Relaxed surfaces of NbP (P-6m2)

Miller indices refer to the conventional cell with roughly a = 3.4 Å, c = 3.3 Å. A slab's termination, or an adsorbate's site, needn't be the most stable one. Unless it was free, the lattice is the bulk crystal's, which may come from another functional.

A (10-11) slab (4 Nb and 4 P atoms), relaxed in RPBE with the first 4 atoms held:
8
Lattice="3.3481 0 0 1.674 4.4327 0 0 0 21.725" pbc="T T F"
P 3.348 0.018 6.114
Nb 1.674 1.85 6.594
P 3.348 2.532 8.333
Nb 0 0 8.699
P 1.674 0.673 10.512
Nb 3.348 2.566 10.929
Nb 1.674 0.645 12.925
P 1.674 3.191 12.863

A (10-11) slab with C added as an adsorbate (1 C, 12 Nb and 12 P atoms), relaxed in RPBE with the first 12 atoms held:
25
Lattice="5.0221 4.4327 0 -5.0221 4.4327 0 0 0 21.725" pbc="T T F"
P 0 0.018 6.114
P -1.674 4.45 6.114
P 1.674 4.45 6.114
Nb -1.674 1.85 6.594
Nb 1.674 1.85 6.594
Nb 0 6.283 6.594
P 0 2.532 8.333
P -1.674 6.965 8.333
P 1.674 6.965 8.333
Nb 0 0 8.699
Nb -1.674 4.433 8.699
Nb 1.674 4.433 8.699
P -3.355 5.091 10.496
P 0 5.101 10.528
P 3.355 5.091 10.496
Nb 0 2.542 10.915
Nb -1.668 7.004 10.937
Nb 1.668 7.004 10.937
P -1.677 3.111 12.857
P 1.677 3.111 12.857
P 0 7.418 12.855
Nb 0 4.945 12.958
Nb -3.35 5.008 12.958
Nb 3.35 5.008 12.958
C 0 8.855 13.982

A (10-11) slab with C added as an adsorbate (1 C, 12 Nb and 12 P atoms), relaxed in RPBE with the first 12 atoms held:
25
Lattice="5.0221 4.4327 0 -5.0221 4.4327 0 0 0 21.725" pbc="T T F"
P 0 0.018 6.114
P -1.674 4.45 6.114
P 1.674 4.45 6.114
Nb -1.674 1.85 6.594
Nb 1.674 1.85 6.594
Nb 0 6.283 6.594
P 0 2.532 8.333
P -1.674 6.965 8.333
P 1.674 6.965 8.333
Nb 0 0 8.699
Nb -1.674 4.433 8.699
Nb 1.674 4.433 8.699
P -3.343 5.106 10.504
P -0.005 5.106 10.504
P 3.348 5.127 10.528
Nb -0.008 2.561 10.945
Nb -1.674 7.026 10.914
Nb 1.682 6.994 10.945
P -1.674 3.102 12.929
Nb 3.348 4.97 12.945
Nb -3.179 5.193 12.919
Nb -0.169 5.193 12.919
P 1.535 3.24 12.96
P 0.139 7.673 12.96
C -1.674 6.888 13.218
